Relaxed structures: In0.875Ga0.125As/In0.5Al0.3125Ga0.1875As on In0.625Al0.375As(001)

Each layer is strained to the substrate's lattice, and an alloy is one quasirandom cell.

Bulk In0.5Al0.3125Ga0.1875As, strained in its (001) plane (5 Al, 16 As, 3 Ga and 8 In atoms), relaxed in r2SCAN+rVV10:
32
Lattice="8.3835 0 0 0 8.3835 0 0 0 11.6098" pbc="T T T"
Al 0.036 4.228 0.769
Al 4.158 4.224 0.777
In 0.038 8.346 0.777
Al 4.156 8.347 0.785
As 6.288 4.3 2.058
As 2.098 4.188 2.172
As 6.182 8.278 2.171
As 2.206 0.002 2.284
Al 2.127 2.127 3.587
In 6.25 2.131 3.576
Ga 2.127 6.253 3.573
Ga 6.252 6.252 3.559
As 8.379 6.286 4.858
As 0.105 2.094 4.965
As 4.191 6.181 4.971
As 4.077 2.204 5.079
In 0.035 4.228 6.477
Al 4.16 4.226 6.479
In 0.038 8.345 6.479
In 4.157 8.349 6.479
As 6.181 4.196 7.866
As 6.29 0.005 7.983
As 2.207 4.301 7.981
As 2.098 8.278 8.097
In 2.132 2.132 9.491
In 6.249 2.137 9.487
Ga 2.134 6.253 9.486
In 6.253 6.254 9.484
As 0.107 6.178 10.886
As 8.381 2.204 11.003
As 4.086 6.285 11.001
As 4.191 2.094 11.119

A superlattice of the two layers (9 Al, 48 As, 8 Ga and 31 In atoms), relaxed in r2SCAN:
96
Lattice="8.3835 0 0 0 8.3835 0 0 0 35.8521" pbc="T T T"
In 0.013 4.204 0.703
Ga 4.167 4.208 0.736
In 0.017 8.367 0.693
In 4.17 8.374 0.708
As 6.29 0.007 2.236
As 2.18 4.203 2.212
As 6.194 4.191 2.158
As 2.088 0.001 2.289
In 2.108 2.12 3.833
In 6.271 2.118 3.782
In 2.106 6.274 3.818
In 6.27 6.272 3.768
As 8.365 6.282 5.347
As 4.216 2.099 5.404
As 8.355 2.107 5.381
As 4.204 6.291 5.369
In 8.352 4.213 6.945
In 4.219 4.214 6.951
In 4.217 8.367 6.955
In 8.352 8.367 6.951
As 2.102 0.004 8.488
As 2.093 4.195 8.464
As 6.287 4.293 8.568
As 6.275 8.287 8.59
In 2.117 2.114 10.041
In 6.272 2.111 10.041
In 2.112 6.277 10.039
Ga 6.274 6.275 10.047
As 8.287 6.292 11.478
As 0.001 2.092 11.567
As 4.198 2.186 11.64
As 4.289 6.208 11.551
Ga 4.221 4.215 13.042
In 8.363 4.214 13.082
In 4.217 8.368 13.087
In 8.359 8.362 13.095
As 2.217 4.21 14.493
As 6.172 4.196 14.552
As 2.099 8.378 14.627
As 6.285 0 14.687
In 2.141 2.142 16.138
In 2.14 6.251 16.139
In 6.245 2.139 16.19
In 6.243 6.249 16.191
As 0.015 2.212 17.694
As 0.023 6.173 17.676
As 4.179 2.095 17.823
As 4.166 6.285 17.805
Al 0.023 4.205 19.131
Al 4.172 4.202 19.144
In 0.028 8.372 19.132
Al 4.172 8.367 19.153
As 6.289 4.267 20.449
As 2.098 4.179 20.532
As 2.205 0.004 20.641
As 6.186 8.299 20.558
Ga 2.126 6.25 21.941
Ga 6.254 6.248 21.929
Al 2.127 2.123 21.967
In 6.253 2.126 21.996
As 8.381 6.28 23.243
As 0.117 2.09 23.368
As 4.19 6.177 23.354
As 4.068 2.2 23.48
In 0.039 4.227 24.88
Al 4.159 4.226 24.88
In 0.043 8.335 24.881
In 4.158 8.341 24.882
As 6.182 4.195 26.276
As 6.293 0.002 26.392
As 2.209 4.299 26.394
As 2.101 8.273 26.51
In 2.131 2.128 27.912
In 6.249 2.134 27.908
Ga 2.135 6.25 27.909
In 6.255 6.254 27.904
As 0.109 6.176 29.316
As 8.382 2.201 29.437
As 4.086 6.283 29.428
As 4.191 2.09 29.55
Al 0.039 4.229 30.815
Al 4.158 4.223 30.822
In 0.042 8.341 30.832
Al 4.155 8.341 30.835
As 6.287 4.308 32.105
As 2.1 4.19 32.23
As 6.18 8.264 32.227
As 2.212 8.381 32.351
In 6.248 2.132 33.608
Ga 6.248 6.242 33.639
Al 2.13 2.132 33.654
Ga 2.126 6.246 33.655
As 8.377 6.28 34.948
As 0.09 2.097 35.006
As 4.098 2.212 35.135
As 4.188 6.178 35.075
